Relaxed surfaces of W13Zr2Bi2K2 (P4/nmm)

Miller indices refer to the conventional cell with roughly a = 4.5 Å, c = 44.0 Å. A slab's termination, or an adsorbate's site, needn't be the most stable one. Unless it was free, the lattice is the bulk crystal's, which may come from another functional.

A (001) slab (4 Bi, 4 K, 26 W and 4 Zr atoms), relaxed in r2SCAN+rVV10 with the first 33 atoms held:
38
Lattice="4.497 0 0 0 4.497 0 0 0 56.0852" pbc="T T F"
K 1.124 1.124 15.236
Bi 3.373 1.124 18.166
Bi 1.124 3.373 18.166
Zr 1.124 1.124 20.513
Zr 3.373 3.373 20.518
W 3.373 1.124 22.382
W 1.124 3.373 22.382
W 1.124 1.124 23.879
W 3.373 3.373 23.88
W 3.373 1.124 25.497
W 1.124 3.373 25.497
W 1.124 1.124 27.037
W 3.373 3.373 27.037
W 3.373 1.124 28.626
W 1.124 3.373 28.626
W 1.124 1.124 30.195
W 3.373 3.373 30.195
W 3.373 1.124 31.771
W 1.124 3.373 31.771
W 1.124 1.124 33.346
W 3.373 3.373 33.346
W 3.373 1.124 34.915
W 1.124 3.373 34.915
W 1.124 1.124 36.504
W 3.373 3.373 36.504
W 3.373 1.124 38.044
W 1.124 3.373 38.044
W 1.124 1.124 39.661
W 3.373 3.373 39.662
W 3.373 1.124 41.159
W 1.124 3.373 41.159
Zr 1.124 1.124 43.023
Zr 3.373 3.373 43.028
K 1.124 1.124 8.06
K 3.373 3.373 11.563
Bi 3.373 1.124 45.381
Bi 1.124 3.373 45.381
K 3.373 3.373 48.29

A (101) slab (12 Bi, 12 K, 78 W and 12 Zr atoms), relaxed in r2SCAN+rVV10 with the first 54 atoms held:
114
Lattice="4.497 0 0 0 44.5178 0 0 0 30.0856" pbc="T T F"
W 3.373 2.106 12.005
W 1.124 3.687 12.165
W 3.373 5.22 12.321
K 3.373 26.819 12.254
W 1.124 6.829 12.484
W 3.373 8.318 12.636
Bi 1.124 29.734 12.55
Zr 1.124 10.178 12.824
Zr 3.373 32.069 12.787
W 1.124 33.928 12.976
Bi 3.373 12.513 13.062
W 3.373 35.418 13.127
W 1.124 37.027 13.291
K 1.124 15.428 13.358
W 3.373 38.559 13.446
W 1.124 40.14 13.607
W 3.373 41.701 13.765
W 1.124 43.269 13.924
W 3.373 0.318 14.083
K 1.124 22.846 14.111
W 1.124 1.879 14.242
W 3.373 3.46 14.402
W 1.124 4.992 14.558
W 3.373 6.601 14.721
Bi 3.373 29.507 14.787
W 1.124 8.091 14.873
Zr 1.124 31.847 15.025
Zr 3.373 9.946 15.061
W 3.373 33.701 15.213
Bi 1.124 12.286 15.299
W 1.124 35.191 15.364
W 3.373 36.8 15.528
W 1.124 38.332 15.683
W 3.373 39.913 15.844
K 3.373 18.946 15.975
W 1.124 41.474 16.002
W 3.373 43.041 16.161
W 1.124 0.091 16.32
W 3.373 1.652 16.479
W 1.124 3.233 16.639
K 3.373 26.364 16.728
W 3.373 4.765 16.795
W 1.124 6.374 16.958
Bi 1.124 29.28 17.024
W 3.373 7.864 17.11
Zr 1.124 9.723 17.298
Zr 3.373 31.615 17.261
W 1.124 33.474 17.45
Bi 3.373 12.058 17.536
W 3.373 34.964 17.601
K 1.124 14.974 17.832
W 1.124 36.573 17.765
W 3.373 38.105 17.92
W 1.124 39.686 18.081
K 3.373 29.581 6.622
Bi 1.124 32.293 6.569
Zr 3.373 33.037 8.151
W 1.124 34.674 8.476
W 3.373 36.052 8.786
W 1.124 37.618 8.912
W 3.373 39.109 9.084
W 1.124 40.658 9.225
W 3.373 42.187 9.398
K 1.124 23.436 9.648
W 1.124 43.74 9.553
W 3.373 0.774 9.711
W 1.124 2.323 9.851
W 3.373 3.872 10.011
Bi 3.373 30.36 9.957
W 1.124 5.378 10.139
Bi 1.124 11.895 10.187
W 3.373 6.947 10.332
Zr 3.373 10.018 10.343
W 1.124 8.354 10.415
Zr 1.124 32.4 10.394
W 3.373 34.225 10.718
W 1.124 35.719 10.915
W 3.373 37.308 11.082
W 1.124 38.838 11.236
K 3.373 19.518 11.45
W 3.373 40.408 11.384
W 1.124 41.954 11.545
W 3.373 43.513 11.698
W 1.124 0.554 11.859
W 3.373 41.238 18.226
W 1.124 42.797 18.388
W 3.373 44.356 18.541
K 1.124 22.274 18.636
W 1.124 1.385 18.702
W 3.373 2.954 18.85
W 1.124 4.484 19.004
W 3.373 6.074 19.171
W 1.124 7.567 19.368
Zr 3.373 9.392 19.692
Zr 1.124 31.774 19.742
W 3.373 33.438 19.67
W 1.124 34.845 19.753
Bi 3.373 29.897 19.898
W 3.373 36.414 19.947
Bi 1.124 11.433 20.129
W 1.124 37.921 20.074
W 3.373 39.469 20.234
K 3.373 18.356 20.438
W 1.124 41.018 20.375
W 3.373 42.57 20.532
W 1.124 44.123 20.688
W 3.373 1.134 20.86
W 1.124 2.684 21.002
W 3.373 4.174 21.174
W 1.124 5.74 21.299
W 3.373 7.118 21.61
Zr 1.124 8.755 21.935
Bi 3.373 9.5 23.517
K 1.124 12.212 23.464

A (100) slab (12 Bi, 12 K, 78 W and 12 Zr atoms), relaxed in r2SCAN+rVV10 with the first 57 atoms held:
114
Lattice="4.497 0 0 0 44.2901 0 0 0 29.0511" pbc="T T F"
W 3.373 0 12.277
W 1.124 1.576 12.277
W 3.373 3.145 12.277
W 1.124 4.734 12.277
W 3.373 6.274 12.277
W 1.124 7.891 12.277
W 3.373 9.388 12.277
Zr 1.124 11.252 12.277
Bi 3.373 13.604 12.277
K 1.124 20.299 12.277
K 1.124 27.756 12.277
Bi 3.373 30.686 12.277
Zr 1.124 33.033 12.277
W 3.373 34.902 12.277
W 1.124 36.399 12.277
W 3.373 38.016 12.277
W 1.124 39.556 12.277
W 3.373 41.146 12.277
W 1.124 42.714 12.277
W 1.124 0 14.526
W 3.373 1.576 14.526
W 1.124 3.145 14.526
W 3.373 4.734 14.526
W 1.124 6.274 14.526
W 3.373 7.891 14.526
W 1.124 9.388 14.526
Zr 3.373 11.257 14.526
Bi 1.124 13.604 14.526
K 3.373 16.535 14.526
K 3.373 23.991 14.526
Bi 1.124 30.686 14.526
Zr 3.373 33.038 14.526
W 1.124 34.902 14.526
W 3.373 36.4 14.526
W 1.124 38.016 14.526
W 3.373 39.557 14.526
W 1.124 41.146 14.526
W 3.373 42.715 14.526
W 3.373 0 16.774
W 1.124 1.576 16.774
W 3.373 3.145 16.774
W 1.124 4.734 16.774
W 3.373 6.274 16.774
W 1.124 7.891 16.774
W 3.373 9.388 16.774
Zr 1.124 11.252 16.774
Bi 3.373 13.604 16.774
K 1.124 20.299 16.774
K 1.124 27.756 16.774
Bi 3.373 30.686 16.774
Zr 1.124 33.033 16.774
W 3.373 34.902 16.774
W 1.124 36.399 16.774
W 3.373 38.016 16.774
W 1.124 39.556 16.774
W 3.373 41.146 16.774
W 1.124 42.714 16.774
Bi 3.373 10.243 5.26
Bi 3.373 32.655 6.03
K 1.124 29.965 6.37
Zr 1.124 10.792 7.486
Zr 1.124 33.527 7.549
W 3.373 9.104 7.684
W 3.373 35.184 7.722
W 1.124 1.542 7.877
W 3.373 3.074 7.872
W 1.124 4.63 7.884
W 3.373 6.14 7.887
W 1.124 7.705 7.894
W 1.124 36.584 7.897
W 3.373 38.155 7.861
W 1.124 39.654 7.883
W 3.373 41.206 7.862
W 1.124 42.736 7.875
W 3.373 44.285 7.868
Bi 1.124 13.168 9.385
K 3.373 15.813 9.565
Bi 1.124 31.059 9.621
Zr 3.373 11.155 9.896
Zr 3.373 33.119 9.857
W 1.124 -0.001 10.037
W 3.373 1.56 10.042
W 1.124 3.116 10.041
W 3.373 4.683 10.048
W 1.124 9.329 9.979
K 3.373 23.975 10.024
W 1.124 34.961 9.997
W 3.373 36.469 10.048
W 1.124 41.176 10.04
W 3.373 42.728 10.043
W 1.124 6.224 10.051
W 3.373 7.824 10.061
W 1.124 38.065 10.053
W 3.373 39.602 10.051
W 1.124 -0.003 18.924
W 3.373 1.572 18.924
W 1.124 3.123 18.938
W 3.373 4.699 18.93
W 1.124 6.223 18.946
W 3.373 7.817 18.907
W 3.373 36.505 18.927
W 3.373 39.6 18.939
W 1.124 41.157 18.941
W 3.373 42.718 18.924
W 1.124 9.247 19.024
Zr 3.373 11.012 19.016
W 1.124 35.095 18.986
W 1.124 38.086 18.962
K 3.373 23.708 19.111
Zr 3.373 33.446 19.229
Bi 1.124 31.594 19.568
K 3.373 14.696 20.12
Bi 1.124 11.913 20.503
K 1.124 19.388 20.927

A (102) slab (12 Bi, 12 K, 78 W and 12 Zr atoms), relaxed in r2SCAN+rVV10 with the first 72 atoms held:
114
Lattice="4.497 0 0 0 45.1941 0 0 0 31.9925" pbc="T T F"
W 1.124 5.72 12.058
W 1.124 39.651 12.065
Bi 3.373 28.953 12.187
K 3.373 18.327 12.324
W 3.373 7.187 12.356
W 3.373 41.189 12.377
Zr 1.124 9.019 12.728
Zr 1.124 31.258 12.655
W 1.124 42.733 12.691
W 3.373 33.085 13.026
W 3.373 44.277 13.004
Bi 3.373 11.319 13.195
W 1.124 0.621 13.317
W 1.124 34.553 13.324
W 3.373 2.178 13.633
W 3.373 36.137 13.646
K 1.124 14.19 13.778
K 3.373 25.634 13.807
W 1.124 3.687 13.939
W 1.124 37.647 13.952
W 3.373 5.272 14.261
W 3.373 39.204 14.269
Bi 1.124 28.506 14.391
W 1.124 6.739 14.559
W 1.124 40.741 14.581
Zr 3.373 8.566 14.93
Zr 3.373 30.806 14.858
W 3.373 42.286 14.894
W 1.124 32.638 15.23
W 1.124 43.83 15.208
K 1.124 21.497 15.262
Bi 1.124 10.871 15.398
W 3.373 0.173 15.52
W 3.373 34.105 15.528
W 1.124 1.73 15.837
W 1.124 35.69 15.849
W 3.373 3.24 16.143
W 3.373 37.199 16.156
W 1.124 4.825 16.465
W 1.124 38.756 16.472
Bi 3.373 28.058 16.594
K 3.373 17.432 16.731
W 3.373 6.292 16.763
W 3.373 40.294 16.784
Zr 1.124 8.124 17.135
Zr 1.124 30.363 17.062
W 1.124 41.838 17.098
W 3.373 32.19 17.433
W 3.373 43.382 17.412
Bi 3.373 10.424 17.602
W 1.124 33.658 17.731
W 1.124 44.92 17.724
W 3.373 1.283 18.04
W 3.373 35.242 18.053
K 1.124 13.295 18.185
K 3.373 24.739 18.215
W 1.124 2.792 18.347
W 1.124 36.752 18.36
W 3.373 4.377 18.668
W 3.373 38.309 18.676
Bi 1.124 27.611 18.798
W 1.124 5.844 18.966
W 1.124 39.846 18.988
Zr 3.373 7.671 19.337
Zr 3.373 29.911 19.265
W 3.373 41.391 19.302
W 1.124 31.743 19.637
W 1.124 42.935 19.615
K 1.124 20.602 19.669
Bi 1.124 9.976 19.805
W 3.373 33.21 19.935
W 3.373 44.472 19.927
Bi 3.373 33.173 6.071
K 3.373 29.583 6.883
Zr 1.124 32.528 8.205
W 3.373 34.216 8.596
W 1.124 35.579 9.073
W 3.373 37.121 9.361
Bi 1.124 29.742 9.598
W 1.124 38.61 9.649
W 3.373 40.143 9.952
W 1.124 41.646 10.272
Zr 3.373 31.819 10.387
W 3.373 43.182 10.582
W 1.124 33.603 10.815
W 1.124 44.72 10.899
K 1.124 22.32 10.994
W 3.373 1.059 11.201
W 3.373 35.059 11.162
W 1.124 2.613 11.518
W 1.124 36.62 11.467
W 3.373 4.124 11.808
W 3.373 38.131 11.767
W 1.124 0.799 20.226
W 1.124 34.805 20.184
W 3.373 2.309 20.525
W 3.373 36.316 20.475
W 1.124 3.871 20.83
W 1.124 37.87 20.792
K 3.373 16.61 20.999
W 3.373 39.403 21.093
W 3.373 5.327 21.177
W 1.124 40.942 21.41
Zr 1.124 7.11 21.606
W 3.373 42.477 21.72
W 1.124 43.981 22.041
W 3.373 0.319 22.343
Bi 3.373 9.188 22.394
W 1.124 1.809 22.632
W 3.373 3.351 22.919
W 1.124 4.714 23.396
Zr 3.373 6.402 23.787
K 1.124 9.347 25.11
Bi 1.124 5.757 25.922

A (203) slab (20 Bi, 20 K, 130 W and 20 Zr atoms), relaxed in r2SCAN+rVV10 with the first 116 atoms held:
190
Lattice="4.497 0 0 0 89.6017 0 0 0 30.7711" pbc="T T F"
W 1.124 43.277 12.051
W 3.373 88.078 12.051
Bi 3.373 29.49 12.226
Bi 1.124 74.29 12.226
W 1.124 0.034 12.288
W 3.373 44.835 12.288
K 1.124 59.962 12.318
W 3.373 1.585 12.525
W 1.124 46.386 12.525
Zr 1.124 31.815 12.58
Zr 3.373 76.611 12.579
W 1.124 3.156 12.764
W 3.373 47.957 12.764
K 3.373 18.883 12.885
W 3.373 33.658 12.861
W 1.124 78.459 12.861
W 3.373 4.679 12.996
W 1.124 49.48 12.996
W 1.124 35.138 13.086
W 3.373 79.938 13.086
W 1.124 6.278 13.239
W 3.373 51.078 13.239
W 3.373 36.737 13.33
W 1.124 81.537 13.33
K 1.124 67.333 13.441
W 3.373 7.758 13.465
W 1.124 52.559 13.465
W 1.124 38.259 13.561
W 3.373 83.06 13.561
Zr 1.124 9.606 13.746
Zr 3.373 54.401 13.745
W 3.373 39.83 13.801
W 1.124 84.631 13.801
K 3.373 26.254 14.007
W 1.124 41.381 14.037
W 3.373 86.182 14.037
Bi 3.373 11.926 14.1
Bi 1.124 56.727 14.1
W 3.373 42.939 14.274
W 1.124 87.74 14.274
Bi 1.124 29.151 14.449
Bi 3.373 73.952 14.449
K 1.124 14.823 14.541
W 1.124 44.497 14.511
W 3.373 89.297 14.511
W 1.124 1.247 14.748
W 3.373 46.048 14.748
Zr 3.373 31.471 14.802
Zr 1.124 76.277 14.803
W 3.373 2.818 14.987
W 1.124 47.619 14.987
W 1.124 33.319 15.083
K 3.373 63.345 15.108
W 3.373 78.12 15.083
W 1.124 4.34 15.219
W 3.373 49.141 15.219
W 3.373 34.799 15.309
W 1.124 79.6 15.309
W 3.373 5.939 15.462
W 1.124 50.74 15.462
W 1.124 36.398 15.552
W 3.373 81.199 15.552
W 1.124 7.419 15.688
K 1.124 22.194 15.663
W 3.373 52.22 15.688
W 3.373 37.92 15.784
W 1.124 82.722 15.784
Zr 3.373 9.262 15.968
W 1.124 39.492 16.024
Zr 1.124 54.068 15.969
W 3.373 84.292 16.024
K 3.373 70.716 16.23
Bi 1.124 11.587 16.323
W 3.373 41.043 16.26
Bi 3.373 56.388 16.323
W 1.124 85.843 16.26
W 1.124 42.6 16.497
W 3.373 87.401 16.497
Bi 3.373 28.812 16.672
W 3.373 44.158 16.734
Bi 1.124 73.613 16.672
W 1.124 88.959 16.734
K 1.124 59.285 16.764
W 3.373 0.908 16.97
Zr 1.124 31.138 17.026
W 1.124 45.709 16.97
Zr 3.373 75.934 17.025
W 1.124 2.479 17.21
W 3.373 47.28 17.21
K 3.373 18.206 17.331
W 3.373 32.981 17.306
W 1.124 77.781 17.306
W 3.373 4.002 17.442
W 1.124 48.803 17.442
W 1.124 34.461 17.532
W 3.373 79.261 17.532
W 1.124 5.601 17.685
W 3.373 50.401 17.685
W 3.373 36.059 17.775
W 1.124 80.86 17.775
W 3.373 7.081 17.911
W 1.124 51.881 17.911
K 1.124 66.656 17.886
W 1.124 37.582 18.007
W 3.373 82.383 18.007
Zr 1.124 8.928 18.192
W 3.373 39.153 18.246
Zr 3.373 53.724 18.191
W 1.124 83.954 18.246
Bi 3.373 11.249 18.545
K 3.373 25.577 18.453
W 1.124 40.704 18.483
Bi 1.124 56.05 18.545
W 3.373 85.505 18.483
W 3.373 42.262 18.72
W 1.124 87.063 18.72
Bi 3.373 33.471 5.883
K 3.373 29.916 6.863
Zr 1.124 32.904 8.048
Bi 3.373 77.487 8.276
W 3.373 34.592 8.375
W 1.124 35.972 8.79
W 3.373 37.526 9.006
W 1.124 39.023 9.228
K 3.373 73.996 9.445
W 3.373 40.564 9.452
Bi 1.124 30.195 9.567
W 1.124 42.08 9.691
W 3.373 43.624 9.92
W 1.124 45.167 10.161
Zr 3.373 32.278 10.274
W 3.373 46.705 10.381
Zr 1.124 77.105 10.423
W 1.124 34.076 10.622
W 1.124 48.245 10.62
W 3.373 78.901 10.637
W 3.373 49.747 10.825
W 3.373 35.545 10.903
W 1.124 80.33 11.007
W 1.124 37.125 11.133
W 1.124 51.311 11.096
W 3.373 52.702 11.248
W 3.373 81.915 11.209
K 1.124 22.838 11.325
Zr 1.124 54.398 11.272
Bi 3.373 56.367 11.261
W 3.373 38.648 11.361
W 1.124 83.436 11.437
W 1.124 40.198 11.59
W 3.373 84.998 11.667
W 3.373 41.739 11.828
W 1.124 86.523 11.895
K 3.373 14.49 18.001
W 1.124 43.801 18.943
W 3.373 88.617 18.876
W 1.124 0.541 19.104
W 3.373 45.341 19.179
W 3.373 2.104 19.334
W 1.124 46.891 19.407
Bi 1.124 29.179 19.51
Zr 3.373 31.142 19.497
W 1.124 32.837 19.524
W 1.124 3.626 19.561
W 3.373 48.417 19.636
K 3.373 62.484 19.57
W 3.373 34.229 19.675
W 3.373 5.209 19.766
W 1.124 35.792 19.947
W 1.124 50.001 19.866
K 1.124 21.469 20.004
W 1.124 6.64 20.136
W 3.373 37.295 20.151
W 3.373 51.476 20.168
Zr 3.373 8.428 20.352
W 1.124 38.834 20.39
Zr 1.124 53.269 20.534
W 3.373 40.372 20.612
W 1.124 41.913 20.852
W 3.373 43.456 21.08
W 1.124 44.972 21.317
Bi 3.373 55.23 21.31
K 1.124 11.508 21.424
W 3.373 46.514 21.539
K 1.124 57.883 21.534
W 1.124 48.008 21.763
W 3.373 49.559 21.991
W 1.124 50.918 22.4
Bi 1.124 8.014 22.514
Zr 3.373 52.579 22.83
Bi 1.124 51.737 24.952

A (113) slab (16 Bi, 16 K, 104 W and 16 Zr atoms), relaxed in r2SCAN+rVV10 with the first 54 atoms held:
152
Lattice="6.3598 0 0 3.1799 45.3058 0 0 0 27.8872" pbc="T T F"
Zr 3.18 10.001 11.705
Zr 6.36 9.996 11.704
W 4.77 34.119 12.02
W 7.95 34.119 12.02
K 3.18 26.799 12.07
W 3.18 42.092 12.111
W 6.36 42.092 12.111
W 1.59 4.794 12.21
W 4.77 4.794 12.21
W 4.77 37.164 12.676
W 7.95 37.164 12.676
K 3.18 15.16 12.816
W 3.18 45.172 12.775
W 6.36 45.172 12.775
W 1.59 7.839 12.865
W 4.77 7.839 12.865
Zr 3.18 31.957 13.181
Zr 6.36 31.962 13.182
W 4.77 40.223 13.335
W 7.95 40.223 13.335
W 3.18 2.953 13.44
W 6.36 2.954 13.44
K 6.36 18.84 13.609
Bi 1.59 11.96 13.753
Bi 4.77 11.96 13.753
W 3.18 35.248 13.89
W 6.36 35.249 13.89
W 4.77 43.297 13.997
W 7.95 43.297 13.997
W 3.18 6.04 14.104
W 6.36 6.04 14.104
Bi 4.77 29.328 14.241
Bi 7.95 29.328 14.241
K 3.18 22.448 14.386
W 3.18 38.335 14.555
W 6.36 38.335 14.555
W 1.59 1.065 14.659
W 4.77 1.065 14.659
Zr 3.18 9.326 14.812
Zr 6.36 9.331 14.813
W 4.77 33.45 15.129
W 7.95 33.45 15.129
K 6.36 26.129 15.179
W 3.18 41.422 15.22
W 6.36 41.422 15.22
W 1.59 4.124 15.318
W 4.77 4.124 15.318
W 4.77 36.494 15.785
W 7.95 36.494 15.785
K 6.36 14.49 15.924
W 3.18 44.503 15.883
W 6.36 44.503 15.883
W 1.59 7.169 15.974
W 4.77 7.169 15.974
Bi 4.742 33.026 7.082
Bi 7.978 33.026 7.082
K 6.36 29.819 7.587
Zr 3.18 9.658 7.777
Zr 6.36 9.654 7.769
W 3.18 7.02 7.999
W 6.36 7.021 8.022
W 4.802 44.589 8.007
W 7.917 44.589 8.007
K 3.18 23.702 8.37
W 3.18 39.66 8.538
W 6.36 39.657 8.55
W 1.411 2.362 8.618
W 4.949 2.362 8.618
W 5.057 35.171 8.946
W 7.662 35.171 8.946
W 3.18 42.81 9.005
W 6.36 42.792 9.019
W 1.606 5.34 9.143
W 4.754 5.34 9.143
Bi 1.604 11.609 9.448
Bi 4.756 11.609 9.448
W 4.75 37.89 9.568
W 7.969 37.89 9.568
W 3.18 0.539 9.657
W 6.36 0.496 9.703
W 1.591 8.41 9.689
W 4.768 8.41 9.689
Zr 3.18 32.913 9.832
Zr 6.36 32.864 9.859
W 4.768 40.904 10.217
W 7.952 40.904 10.217
W 3.18 3.556 10.344
W 6.36 3.583 10.382
K 3.18 19.262 10.362
Bi 4.752 30.325 10.792
Bi 7.967 30.325 10.792
W 3.18 35.985 10.803
W 6.36 36.011 10.936
W 4.777 43.946 10.917
W 7.942 43.946 10.917
W 3.18 6.668 11.016
W 6.36 6.664 11.017
K 6.36 14.152 11.082
K 6.36 22.963 11.394
W 3.18 39.04 11.489
W 6.36 39.024 11.479
W 1.59 1.709 11.604
W 4.77 1.709 11.604
Zr 3.18 31.309 16.376
Zr 6.36 31.297 16.371
W 4.773 39.591 16.41
W 7.946 39.591 16.41
W 3.18 2.271 16.519
W 6.36 2.261 16.495
K 3.18 18.32 16.599
K 3.18 27.186 16.914
W 3.18 34.624 16.982
W 6.36 34.622 16.982
W 3.18 5.284 17.059
W 4.777 42.633 17.114
W 7.942 42.633 17.114
W 6.36 5.314 17.197
Bi 1.573 10.978 17.201
Bi 4.787 10.978 17.201
K 6.36 22.03 17.633
W 3.18 37.73 17.629
W 6.36 37.726 17.626
W 1.563 0.387 17.79
W 4.796 0.387 17.79
Zr 3.18 8.437 18.124
Zr 6.36 8.386 18.149
W 4.77 32.889 18.332
W 7.949 32.889 18.332
W 3.18 40.748 18.339
W 6.36 40.734 18.329
W 1.563 3.408 18.429
W 4.797 3.408 18.429
Bi 4.783 29.693 18.616
Bi 7.936 29.693 18.616
W 4.766 35.962 18.837
W 7.953 35.962 18.837
W 3.18 43.624 18.824
W 6.36 44.006 18.844
W 1.877 6.131 19.043
W 4.483 6.131 19.043
W 4.784 38.967 19.336
W 7.936 38.967 19.336
W 3.18 1.632 19.445
W 6.36 1.678 19.476
K 6.36 17.604 19.63
W 3.18 34.295 19.995
W 6.36 34.298 19.991
Zr 3.18 31.665 20.277
Zr 6.36 31.666 20.277
K 3.18 11.48 20.406
Bi 1.563 8.274 20.906
Bi 4.797 8.274 20.906

A (101) slab (12 Bi, 12 K, 78 W and 12 Zr atoms), relaxed in r2SCAN+rVV10 with the first 44 atoms held:
114
Lattice="4.497 0 0 0 44.5178 0 0 0 29.0184" pbc="T T F"
Bi 3.373 29.961 12.016
W 1.124 8.545 12.102
Zr 3.373 10.4 12.29
Zr 1.124 32.301 12.254
W 3.373 34.156 12.442
Bi 1.124 12.74 12.528
W 1.124 35.646 12.594
W 3.373 37.254 12.757
W 1.124 38.786 12.913
W 3.373 40.367 13.073
K 3.373 19.401 13.204
W 1.124 41.928 13.232
W 3.373 43.496 13.391
W 1.124 0.545 13.55
W 3.373 2.106 13.708
W 1.124 3.687 13.869
W 3.373 5.22 14.024
K 3.373 26.819 13.957
W 1.124 6.829 14.188
W 3.373 8.318 14.339
Bi 1.124 29.734 14.253
Zr 1.124 10.178 14.528
Zr 3.373 32.069 14.491
W 1.124 33.928 14.679
Bi 3.373 12.513 14.765
W 3.373 35.418 14.831
W 1.124 37.027 14.994
K 1.124 15.428 15.061
W 3.373 38.559 15.15
W 1.124 40.14 15.31
W 3.373 41.701 15.469
W 1.124 43.269 15.628
W 3.373 0.318 15.787
K 1.124 22.846 15.814
W 1.124 1.879 15.945
W 3.373 3.46 16.106
W 1.124 4.992 16.261
W 3.373 6.601 16.425
Bi 3.373 29.507 16.49
W 1.124 8.091 16.576
Zr 1.124 31.847 16.728
Zr 3.373 9.946 16.764
W 3.373 33.701 16.916
Bi 1.124 12.286 17.002
Bi 1.124 12.157 7.636
Zr 1.124 33.309 7.655
W 3.373 34.927 8.015
W 1.124 36.299 8.235
W 3.373 37.863 8.363
W 1.124 39.342 8.541
W 3.373 40.872 8.691
K 3.373 19.863 8.902
W 1.124 42.409 8.86
W 3.373 43.956 9.018
W 1.124 0.993 9.173
K 3.373 27.961 9.158
Bi 1.124 30.634 9.179
W 3.373 2.529 9.32
W 1.124 4.072 9.487
W 3.373 5.571 9.62
W 1.124 7.151 9.821
Bi 3.373 12.575 9.767
K 1.124 15.295 9.776
W 3.373 8.523 9.885
Zr 1.124 10.269 9.907
Zr 3.373 32.593 9.872
W 1.124 34.454 10.186
W 3.373 35.943 10.376
W 1.124 37.538 10.539
W 3.373 39.066 10.7
W 1.124 40.635 10.85
W 3.373 42.178 11.012
K 1.124 23.435 11.225
W 1.124 43.734 11.163
W 3.373 0.769 11.325
W 1.124 2.318 11.477
W 3.373 3.887 11.648
W 1.124 5.419 11.798
W 3.373 7.021 11.967
W 1.124 35.226 17.051
W 3.373 36.828 17.22
W 1.124 38.359 17.371
W 3.373 39.928 17.541
W 1.124 41.477 17.694
K 3.373 18.812 17.793
W 3.373 43.031 17.855
W 1.124 0.069 18.006
W 3.373 1.611 18.169
W 1.124 3.181 18.318
W 3.373 4.708 18.479
W 1.124 6.303 18.643
W 3.373 7.793 18.832
Zr 1.124 9.654 19.147
Zr 3.373 31.977 19.111
W 1.124 33.724 19.134
K 3.373 26.951 19.242
W 3.373 35.096 19.198
Bi 1.124 29.671 19.252
W 1.124 36.675 19.398
W 3.373 38.175 19.531
W 1.124 39.717 19.699
Bi 3.373 11.612 19.839
W 3.373 41.254 19.845
K 1.124 14.285 19.861
W 1.124 42.808 20.001
K 1.124 22.383 20.117
W 3.373 44.355 20.158
W 1.124 1.374 20.327
W 3.373 2.904 20.478
W 1.124 4.383 20.656
W 3.373 5.947 20.783
W 1.124 7.319 21.003
Zr 3.373 8.938 21.363
Bi 3.373 30.09 21.382
